Relaxed structures from a DFT study of the reaction O-SiH(NMe2)2* + H2O2 → O-Si(NMe2)2(OH)* + H2O (oxidant's insertion; following O-H* + SiH(NMe2)3 → O-SiH(NMe2)2* + HNMe2; the grafted Si is bonded to one O of the surface) on α-cristobalite SiO2(101) with 4.9 single silanols per nm²

They can include metastable forms and reference structures, such as a clean host or a free molecule. Learned potentials proposed many of the starting structures, and made any amorphous part.

A slab (C4H28N2O65Si33), relaxed in r2SCAN+rVV10 with the first 40 atoms held:
132
Lattice="12.8567 0 0 -2.0524 12.6918 0 0 0 25" pbc="T T F"
H 7.08 2.814 6
H 3.353 5.987 6
H -0.375 9.16 6
H 8.755 12.333 6
H 1.73 0.184 6.474
H 10.859 3.357 6.474
H 7.132 6.53 6.474
H 3.405 9.703 6.474
O 5.86 1.102 7.332
O 2.133 4.275 7.332
O 11.262 7.448 7.332
O 7.535 10.621 7.332
Si 6.589 2.542 7.355
Si 2.862 5.715 7.355
Si -0.866 8.888 7.355
Si 8.264 12.061 7.355
Si 2.254 0.295 7.843
O 9.267 0.518 7.774
Si 11.383 3.467 7.843
O 5.539 3.691 7.774
Si 7.656 6.64 7.843
O 1.812 6.864 7.774
Si 3.929 9.813 7.843
O 10.941 10.037 7.774
O 0 2.816 7.898
O 9.129 5.989 7.898
O 5.402 9.162 7.898
O 1.675 12.335 7.898
Si 5.232 0.017 8.345
O 2.383 1.84 8.29
Si 1.505 3.19 8.345
O 11.512 5.013 8.29
Si 10.634 6.363 8.345
O 7.785 8.186 8.29
Si 6.907 9.536 8.345
O 4.058 11.358 8.29
O 7.806 2.577 8.414
O 4.078 5.75 8.414
O 0.351 8.923 8.414
O 9.481 12.096 8.414
Si 9.106 1.72 8.851
O 10.407 2.677 8.863
Si 5.377 4.888 8.852
O 6.678 5.847 8.865
Si 1.654 8.069 8.862
O 2.956 9.022 8.861
Si 10.775 11.238 8.85
O -0.775 12.189 8.865
O 5.273 0.671 9.813
O 1.524 3.826 9.828
O 10.657 7.004 9.824
O 6.907 10.164 9.828
O 5.182 4.286 10.34
O 10.529 10.674 10.343
O 8.923 1.154 10.353
O 1.502 7.542 10.389
Si 4.566 0.421 11.234
O 9.145 5.384 11.235
O 1.723 11.702 11.178
O 0.032 2.198 11.254
Si 0.848 3.599 11.271
Si 9.96 6.783 11.255
O 5.438 8.566 11.326
Si 6.238 9.975 11.28
O 3.541 1.636 11.53
O -0.14 4.835 11.597
O 8.961 8.011 11.571
O 5.244 11.21 11.574
Si 9.374 1.394 11.89
Si 5.627 4.513 11.88
Si 1.913 7.783 11.944
Si 11.031 10.885 11.867
O -0.354 10.266 12.036
O 10.836 0.778 12.175
O 9.5 2.967 12.239
O 7.107 3.935 12.162
O 5.713 6.088 12.205
O -1.703 12.451 12.247
O 3.375 7.191 12.292
O 2.001 9.345 12.347
O 5.709 0.454 12.379
Si 12.388 1.143 12.387
O 1.999 3.588 12.41
Si 8.652 4.332 12.373
O 11.109 6.783 12.396
Si 4.95 7.487 12.438
O 7.418 10.004 12.386
Si 1.16 10.732 12.362
Si 3.323 2.705 12.727
Si -0.405 5.948 12.744
Si 8.723 9.12 12.729
Si 4.997 12.313 12.736
O 8.297 0.648 12.836
O 4.582 3.72 12.832
O 10.005 10.098 12.846
O 0.835 6.98 12.852
O 1.281 11.554 13.744
O 8.89 5.013 13.838
O -0.216 1.812 13.854
O 5.322 8.045 13.929
H 3.197 0.934 14.071
O 3.031 1.892 14.108
H 6.28 8.131 14.081
O 8.341 8.359 14.124
O 4.764 11.551 14.122
H 0.694 1.764 14.177
H 9.8 4.976 14.164
O -0.743 5.21 14.159
H -0.37 4.333 14.301
H 8.725 7.488 14.275
H 1.933 11.26 14.497
H 3.097 8.905 14.803
H 6.223 1.283 15.084
H 1.444 9.134 15.384
C 2.498 9.315 15.615
H 5.299 9.213 15.734
N 2.739 10.761 15.745
Si 4.439 11.252 15.681
C 6.494 1.28 16.141
O 5.354 10.031 16.241
H 7.364 1.937 16.264
H 2.748 8.781 16.539
N 4.738 12.63 16.606
H 5.657 1.725 16.698
H 0.882 11.128 16.656
C 1.943 11.315 16.848
H 2.095 12.391 16.918
H 2.202 10.862 17.813
C 5.055 12.563 18.02
H 7.975 0.501 18.248
H 5.299 11.54 18.306
H 6.27 0.219 18.641

A slab (C4H28N2O65Si33), relaxed in r2SCAN+rVV10 with the first 40 atoms held:
132
Lattice="12.8567 0 0 -2.0524 12.6918 0 0 0 25" pbc="T T F"
H 7.08 2.814 6
H 3.353 5.987 6
H -0.375 9.16 6
H 8.755 12.333 6
H 1.73 0.184 6.474
H 10.859 3.357 6.474
H 7.132 6.53 6.474
H 3.405 9.703 6.474
O 5.86 1.102 7.332
O 2.133 4.275 7.332
O 11.262 7.448 7.332
O 7.535 10.621 7.332
Si 6.589 2.542 7.355
Si 2.862 5.715 7.355
Si -0.866 8.888 7.355
Si 8.264 12.061 7.355
Si 2.254 0.294 7.843
O 9.266 0.518 7.774
Si 11.383 3.467 7.843
O 5.539 3.691 7.774
Si 7.656 6.64 7.843
O 1.812 6.864 7.774
Si 3.929 9.813 7.843
O 10.942 10.037 7.774
O 0 2.816 7.898
O 9.129 5.989 7.898
O 5.402 9.162 7.898
O 1.675 12.335 7.898
Si 5.232 0.017 8.345
O 2.383 1.84 8.29
Si 1.505 3.19 8.345
O 11.512 5.013 8.29
Si 10.634 6.363 8.345
O 7.785 8.186 8.29
Si 6.907 9.536 8.345
O 4.058 11.358 8.29
O 7.806 2.577 8.414
O 4.078 5.75 8.414
O 0.351 8.923 8.414
O 9.48 12.096 8.414
Si 9.11 1.723 8.844
Si 1.642 8.063 8.847
O 10.408 2.68 8.862
Si 5.377 4.89 8.855
O 6.677 5.851 8.863
O 2.954 9.01 8.868
Si 10.783 11.237 8.854
O -0.774 12.196 8.864
O 5.269 0.639 9.832
O 1.56 3.847 9.815
O 10.645 7.031 9.817
O 6.886 10.13 9.849
O 8.959 1.144 10.343
O 5.213 4.285 10.345
O 1.351 7.488 10.324
O 10.62 10.668 10.36
O 0.165 2.135 11.206
O 9.208 5.391 11.242
Si 4.653 0.383 11.297
Si 0.915 3.568 11.259
Si 10.024 6.787 11.281
Si 6.315 9.963 11.349
O 1.88 11.628 11.32
O 5.541 8.558 11.512
O 3.594 1.559 11.628
O -0.137 4.737 11.612
O 9.026 7.987 11.697
O 5.327 11.197 11.69
Si 9.491 1.408 11.848
O 3.427 6.942 11.793
Si 1.962 7.609 11.816
Si 5.708 4.492 11.876
Si -1.688 10.867 11.875
O 10.947 0.762 12.101
O 7.191 3.891 12.109
O -0.22 10.237 12.075
O 9.626 2.98 12.182
O 5.81 6.056 12.245
O 2.133 9.154 12.263
O -1.572 12.432 12.259
O 5.829 0.482 12.403
Si 12.498 1.113 12.353
O 2.078 3.587 12.384
Si 8.726 4.312 12.354
O 11.219 6.77 12.371
Si 4.871 7.368 12.394
O 7.557 10.067 12.383
Si 1.332 10.549 12.406
Si 3.389 2.711 12.749
Si -0.344 5.877 12.743
O 8.434 0.695 12.832
O 4.675 3.684 12.829
O 0.964 6.825 12.827
Si 8.833 9.164 12.79
Si 5.128 12.373 12.784
O 10.141 10.107 12.865
O -0.145 1.81 13.815
O 8.936 4.951 13.839
O 4.637 7.752 13.929
O 1.531 11.164 13.895
H 0.762 1.783 14.15
O 3.03 2.007 14.18
H 9.85 4.96 14.158
O -0.719 5.172 14.166
H 3.42 1.142 14.343
H -0.37 4.286 14.314
O 8.488 8.562 14.268
O 4.965 11.782 14.259
H 8.623 7.62 14.41
H 5.176 8.391 14.44
H 2.26 10.833 14.46
H 6.776 9.517 15.237
H 8.564 0.725 15.42
O 5.828 9.534 15.429
Si 5.041 10.969 15.651
H 3.617 8.434 16.05
N 3.437 10.534 16.108
H 1.987 9.035 16.35
H 2.943 12.565 16.396
C 8.65 0.462 16.473
C 3.048 9.202 16.565
H 1.597 11.433 16.598
H 9.71 0.289 16.697
C 2.665 11.582 16.779
N 5.792 11.986 16.776
H 8.321 1.323 17.068
H 3.19 9.086 17.649
H 2.831 11.583 17.864
C 5.857 11.582 18.167
H 5.224 10.709 18.344
H 6.879 11.319 18.469
H 5.51 12.388 18.826

A slab (C4H28N2O65Si33), relaxed in r2SCAN+rVV10 with the first 40 atoms held:
132
Lattice="12.8567 0 0 -2.0524 12.6918 0 0 0 25" pbc="T T F"
H 7.08 2.814 6
H 3.353 5.987 6
H -0.375 9.16 6
H 8.755 12.333 6
H 1.73 0.184 6.474
H 10.859 3.357 6.474
H 7.132 6.53 6.474
H 3.405 9.703 6.474
O 5.86 1.102 7.332
O 2.133 4.275 7.332
O 11.262 7.448 7.332
O 7.535 10.621 7.332
Si 6.589 2.542 7.355
Si 2.862 5.715 7.355
Si -0.866 8.888 7.355
Si 8.264 12.061 7.355
Si 2.254 0.294 7.843
O 9.266 0.518 7.774
Si 11.383 3.467 7.843
O 5.539 3.691 7.774
Si 7.656 6.64 7.843
O 1.812 6.864 7.774
Si 3.929 9.813 7.843
O 10.942 10.037 7.774
O 0 2.816 7.898
O 9.129 5.989 7.898
O 5.402 9.162 7.898
O 1.675 12.335 7.898
Si 5.232 0.017 8.345
O 2.383 1.84 8.29
Si 1.505 3.19 8.345
O 11.512 5.013 8.29
Si 10.634 6.363 8.345
O 7.785 8.186 8.29
Si 6.907 9.536 8.345
O 4.058 11.358 8.29
O 7.806 2.577 8.414
O 4.078 5.75 8.414
O 0.351 8.923 8.414
O 9.48 12.096 8.414
Si 10.778 11.239 8.847
Si 9.106 1.721 8.85
O 10.408 2.676 8.864
Si 5.371 4.889 8.85
O 6.68 5.84 8.867
Si 1.652 8.069 8.856
O 2.958 9.018 8.862
O -0.774 12.191 8.865
O 5.298 0.662 9.816
O 1.525 3.828 9.828
O 10.665 6.971 9.841
O 6.928 10.142 9.845
O 5.119 4.304 10.334
O 10.558 10.66 10.337
O 8.922 1.155 10.35
O 1.467 7.539 10.371
Si 4.629 0.352 11.244
O 1.821 11.617 11.165
O 0.101 2.156 11.255
Si 0.894 3.568 11.288
O 9.198 5.325 11.284
Si 10.028 6.716 11.298
O 5.564 8.428 11.3
Si 6.304 9.867 11.305
O 3.581 1.533 11.575
O 9.027 7.938 11.646
O -0.108 4.775 11.664
O 5.279 11.057 11.674
Si -1.741 10.861 11.842
Si 9.423 1.341 11.878
Si 5.651 4.433 11.855
Si 1.967 7.726 11.903
O 7.13 3.799 11.958
O -0.274 10.219 11.989
O 10.892 0.713 12.089
O 3.427 7.065 12.094
O -1.622 12.421 12.233
O 9.529 2.898 12.304
O 5.785 5.984 12.296
Si 1.243 10.655 12.346
O 5.788 0.365 12.373
Si 12.433 1.094 12.366
O 2.076 3.54 12.391
Si 8.634 4.239 12.351
O 11.182 6.709 12.427
Si 4.975 7.383 12.397
O 2.095 9.275 12.354
O 7.474 9.884 12.427
Si 3.367 2.634 12.743
O 8.382 0.546 12.82
O 4.655 3.616 12.837
Si -0.312 5.909 12.808
Si 8.832 9.085 12.769
O 10.1 10.081 12.838
Si 5.069 12.229 12.768
O 0.916 6.952 12.852
O 1.32 11.485 13.729
O -0.274 1.731 13.853
O 8.751 4.827 13.863
O 5.111 7.999 13.892
H 8.352 5.684 14.037
H 3.174 0.887 14.093
O 3.058 1.851 14.137
H 0.625 1.868 14.178
H 5.974 8.275 14.215
O 8.571 8.403 14.233
O 4.868 11.572 14.218
O -0.416 5.269 14.289
H 11.885 4.493 14.4
H 6.145 1.493 14.512
H 1.976 11.277 14.487
H 9.346 8.216 14.768
H 3.406 9.093 15.051
H 1.698 9.183 15.513
C 6.277 1.728 15.566
H 7.111 2.435 15.651
C 2.712 9.482 15.795
Si 4.4 11.635 15.769
H 5.363 2.235 15.901
N 2.794 10.952 15.85
N 6.534 0.531 16.351
H 0.854 11.203 16.609
O 5.326 10.63 16.668
H 6.271 10.795 16.663
H 2.954 9.032 16.763
C 1.878 11.497 16.856
H 1.929 12.586 16.859
C 6.643 0.81 17.771
H 2.104 11.129 17.864
H 7.464 1.511 17.964
H 5.722 1.264 18.164
H 4.786 12.587 18.331
